Relaxed surfaces of Ga3As5Al2Zn5S5 (Pmm2)

Miller indices refer to the conventional cell with roughly a = 3.9 Å, b = 19.5 Å, c = 5.5 Å. A slab's termination, or an adsorbate's site, needn't be the most stable one. Unless it was free, the lattice is the bulk crystal's, which may come from another functional.

A (010) slab (2 Al, 5 As, 3 Ga, 5 S and 5 Zn atoms), relaxed in r2SCAN with the first 8 atoms held:
20
Lattice="3.9249 0 0 0 5.5305 0 0 0 31.5783" pbc="T T F"
S 0 1.203 12.578
Zn 1.962 2.593 12.63
As 1.962 4.079 14.52
Al 0 5.481 14.537
As 0 1.353 16.547
Ga 1.962 2.776 16.571
Ga 0 0.006 18.593
As 1.962 4.125 18.593
S 1.962 3.878 6.88
Zn 0 4.902 7.415
Zn 1.962 2.507 8.752
S 0 1.168 8.852
S 1.962 3.917 10.68
Zn 0 5.255 10.736
As 0 1.34 20.646
Ga 1.962 2.77 20.607
As 1.962 4.1 22.661
Al 0 5.488 22.691
Zn 1.962 2.262 24.148
S 0 1.148 24.639

A (010) slab (4 Al, 10 As, 6 Ga, 10 S and 10 Zn atoms), relaxed in r2SCAN:
40
Lattice="3.9249 0 0 0 11.061 0 0 0 33.4477" pbc="T T F"
S 0 6.694 6.907
Zn 1.962 7.627 7.436
S 1.962 3.901 8.663
Zn 0 5.115 8.659
S 1.962 9.516 8.805
Zn 0 10.554 9.375
Zn 1.962 2.778 10.623
S 0 1.292 10.742
S 0 6.749 10.68
Zn 1.962 8.067 10.852
As 1.962 4.126 12.629
Al 0 5.532 12.646
Al 0 0.03 12.707
As 1.962 9.675 12.651
As 0 1.422 14.704
Ga 1.962 2.845 14.688
As 0 6.936 14.665
Ga 1.962 8.358 14.708
Ga 0 0.064 16.739
As 1.962 4.184 16.72
Ga 0 5.594 16.709
As 1.962 9.714 16.727
Ga 1.962 2.827 18.739
As 0 6.953 18.744
As 0 1.405 18.783
Ga 1.962 8.376 18.759
Al 0 5.561 20.741
Al 0 0.002 20.802
As 1.962 4.145 20.797
As 1.962 9.656 20.818
Zn 1.962 2.536 22.596
S 0 6.823 22.706
S 0 1.219 22.767
Zn 1.962 8.308 22.825
Zn 0 5.023 24.073
S 1.962 3.986 24.643
S 1.962 9.431 24.785
Zn 0 10.645 24.789
Zn 1.962 2.097 26.012
S 0 1.163 26.541

A (100) slab (6 Al, 15 As, 9 Ga, 15 S and 15 Zn atoms), relaxed in r2SCAN with the first 20 atoms held:
60
Lattice="5.5305 0 0 0 19.5077 0 0 0 23.7523" pbc="T T F"
As 4.125 0 10.895
Ga 2.776 2.022 10.895
As 4.079 4.073 10.895
Zn 2.593 5.963 10.895
S 3.94 7.896 10.895
Zn 2.512 9.754 10.895
S 3.94 11.611 10.895
Zn 2.593 13.544 10.895
As 4.079 15.434 10.895
Ga 2.776 17.486 10.895
Ga 0.006 0 12.857
As 1.353 2.046 12.857
Al 5.481 4.056 12.857
S 1.203 6.015 12.857
Zn 5.268 7.885 12.857
S 1.171 9.754 12.857
Zn 5.268 11.623 12.857
S 1.203 13.492 12.857
Al 5.481 15.452 12.857
As 1.353 17.462 12.857
As 4.308 0 6.641
As 4.254 4.022 6.675
As 4.254 15.486 6.675
S 3.951 7.862 7.036
S 3.951 11.646 7.036
Ga 3.161 2.002 7.327
Ga 3.161 17.506 7.327
Zn 2.967 5.845 7.474
Zn 2.967 13.663 7.474
Zn 2.885 9.754 7.579
Ga 5.486 0 8.81
Al 5.416 4.03 8.811
Al 5.416 15.478 8.811
As 1.334 2.031 8.917
Zn 5.274 7.85 8.901
Zn 5.274 11.658 8.901
As 1.334 17.476 8.917
S 1.179 5.966 8.993
S 1.118 9.754 9.038
S 1.179 13.542 8.993
Zn 2.59 5.935 14.818
S 3.9 7.876 14.765
Zn 2.494 9.754 14.808
S 3.9 11.631 14.765
Zn 2.59 13.573 14.818
As 4.111 0 14.876
Ga 2.696 1.992 14.918
As 4.05 4.023 14.85
As 4.05 15.484 14.85
Ga 2.696 17.515 14.918
Zn 0.123 7.854 16.207
Zn 0.123 11.654 16.207
Al 0.319 3.938 16.392
Al 0.319 15.57 16.392
Ga 0.354 0 16.504
S 1.254 5.953 16.784
S 1.217 9.754 16.754
S 1.254 13.555 16.784
As 1.557 2.016 17.145
As 1.557 17.492 17.145

A (152) slab (12 Al, 30 As, 18 Ga, 30 S and 30 Zn atoms), relaxed in r2SCAN with the first 40 atoms held:
120
Lattice="9.6024 0 0 -3.162 22.5456 0 0 0 23.9892" pbc="T T F"
Zn 3.074 11.377 10.929
S 7.105 13.532 10.915
Zn -0.128 13.564 10.882
S 3.925 15.714 10.9
Zn 6.329 15.757 10.931
Zn -0.088 6.931 11.042
S 3.897 9.184 11.008
Zn 6.266 9.196 10.964
S 0.698 11.359 10.959
As 0.791 17.916 10.973
Al 3.203 17.923 10.996
As -2.383 20.221 11.04
As 7.189 0.009 11.092
As 3.988 2.349 11.135
As 0.768 4.686 11.146
S 7.11 6.978 11.063
Ga 0.041 20.225 11.08
Ga -3.158 22.543 11.113
Ga 6.411 2.312 11.151
Al 3.18 4.663 11.151
Zn 6.266 12.431 12.838
Zn 3.057 8.063 12.92
Zn -0.134 10.243 12.885
S 7.092 10.226 12.915
S 3.897 12.399 12.871
S 0.716 14.581 12.856
Zn 3.121 14.623 12.887
As 7.185 16.783 12.929
S 3.902 5.845 13.019
Zn 6.306 5.797 12.998
S 0.688 8.051 12.964
Al -0.005 16.79 12.952
As 4.011 19.088 12.996
Ga 6.435 19.092 13.036
As 0.818 21.422 13.048
As 0.779 1.216 13.091
Ga 3.203 1.178 13.107
Al -0.028 3.53 13.107
As 7.162 3.553 13.102
Ga 3.236 21.41 13.069
As -2.471 20.115 6.808
As 3.948 22.473 6.844
As 3.924 2.213 6.863
As 0.738 4.557 6.921
As 7.102 6.799 6.929
S 7.022 13.514 7.042
S 3.813 15.68 6.975
S 0.68 17.975 6.986
S 3.844 9.156 7.103
S 0.622 11.291 7.069
Zn 5.995 15.472 7.516
Zn 2.92 17.71 7.492
Al -0.203 19.964 7.525
Ga 6.241 22.263 7.518
Ga 6.22 2.063 7.559
Ga 3.033 4.331 7.593
Al -0.244 6.637 7.639
Zn 6.065 8.834 7.58
Zn 2.815 11.08 7.602
Zn -0.394 13.244 7.551
Zn 3.05 14.674 8.912
Al 6.448 19.11 8.95
Ga 3.252 1.233 9.032
Zn 3.135 8.071 9.023
Zn -0.165 10.289 9.006
Zn 6.262 12.466 8.969
S 0.687 14.669 8.984
Zn -0.081 16.891 8.958
S 7.125 16.875 8.967
As 4.032 19.109 9.035
Ga 3.309 21.445 9.007
As 0.821 1.195 9.118
Ga 0.058 3.531 9.071
Al 6.439 5.862 9.073
S 0.711 8.092 9.117
S 7.082 10.29 9.083
S 3.89 12.499 9.055
As 0.87 21.436 9.086
As 7.225 3.533 9.18
As 4.007 5.833 9.19
S 3.948 9.144 14.809
S 0.742 11.34 14.759
Zn 3.093 11.307 14.804
S 7.178 13.516 14.757
Zn -0.101 6.933 14.918
S 7.138 6.97 14.867
Zn 6.319 9.153 14.892
As 3.992 15.698 14.877
S 0.721 4.704 14.965
Zn 3.116 4.664 15.027
Zn 0.001 13.57 14.961
Al 6.421 15.706 14.988
As 0.803 17.946 14.969
As -2.401 20.291 15.034
As 7.177 0.069 15.079
As 3.938 2.394 15.103
Al 6.36 2.392 15.103
Ga 3.239 18.012 15.085
Ga 0.032 20.286 15.11
Ga 0.017 0.09 15.183
Zn 6.076 5.539 16.311
Zn 2.893 7.762 16.297
Zn -0.29 9.951 16.256
Zn 6.141 12.132 16.25
Al 2.887 14.274 16.42
Zn -0.213 3.181 16.509
Al 2.886 0.866 16.647
Ga -0.223 16.459 16.56
Ga 6.16 18.763 16.577
Ga 2.965 21.101 16.639
S 0.705 8 16.818
S 7.124 10.194 16.809
S 3.923 12.309 16.777
S 7.114 3.588 16.898
S 3.907 5.839 16.88
As 0.644 14.324 17.205
As 7.062 16.601 17.187
As 0.608 1.111 17.338
As 3.871 18.956 17.281
As 0.661 21.262 17.289

A (110) slab (6 Al, 15 As, 9 Ga, 15 S and 15 Zn atoms), relaxed in r2SCAN with the first 24 atoms held:
60
Lattice="5.5305 0 0 0 19.8986 0 0 0 25.1448" pbc="T T F"
Zn 5.268 11.395 10.449
Ga 2.776 1.595 10.479
S 1.203 13.227 10.818
As 4.079 3.606 10.884
Al 5.481 15.148 11.204
Zn 2.593 5.459 11.257
S 3.94 7.354 11.638
As 1.353 17.119 11.601
Zn 2.512 9.175 12.004
Ga 0.006 19.124 12.004
As 1.353 1.231 12.408
S 3.94 10.996 12.371
Al 5.481 3.202 12.804
Zn 2.593 12.891 12.752
As 4.079 14.744 13.125
S 1.203 5.123 13.191
Ga 2.776 16.755 13.529
Zn 5.268 6.956 13.56
S 1.171 8.788 13.928
As 4.125 18.737 13.928
Ga 2.776 0.821 14.327
Zn 5.268 10.62 14.297
As 4.079 2.832 14.732
S 1.203 12.453 14.666
S 1.332 14.076 6.963
As 3.392 3.557 7.092
As 1.686 17.946 7.379
S 3.85 7.818 7.825
Al 0.456 15.857 7.763
Zn 2.848 5.766 7.92
Ga 0.556 19.821 8.305
As 1.592 2.243 8.417
S 3.964 11.619 8.58
Zn 2.87 9.68 8.687
Zn 2.654 13.533 8.719
Al 5.254 3.817 8.814
As 4.109 15.502 9.243
S 1.02 5.721 9.39
Zn 5.248 7.641 9.638
Ga 2.815 17.542 9.564
As 4.233 19.578 9.962
S 1.103 9.463 10.175
Al 5.427 14.411 15.146
Zn 2.445 4.514 15.156
S 3.89 6.515 15.456
As 1.392 16.348 15.506
Zn 2.51 8.363 15.766
Ga 0.042 18.348 15.95
S 3.774 10.345 16.146
Zn 2.842 12.767 16.208
As 1.476 0.428 16.356
Al 5.368 2.217 16.679
Zn 0.095 6.032 16.852
S 1.149 4.104 17.147
Zn 5.292 9.21 17.138
Ga 3.206 16.247 17.109
As 4.351 14.102 17.349
Ga 3.642 0.414 17.572
S 1.272 7.836 17.743
As 4.418 18.053 18.125
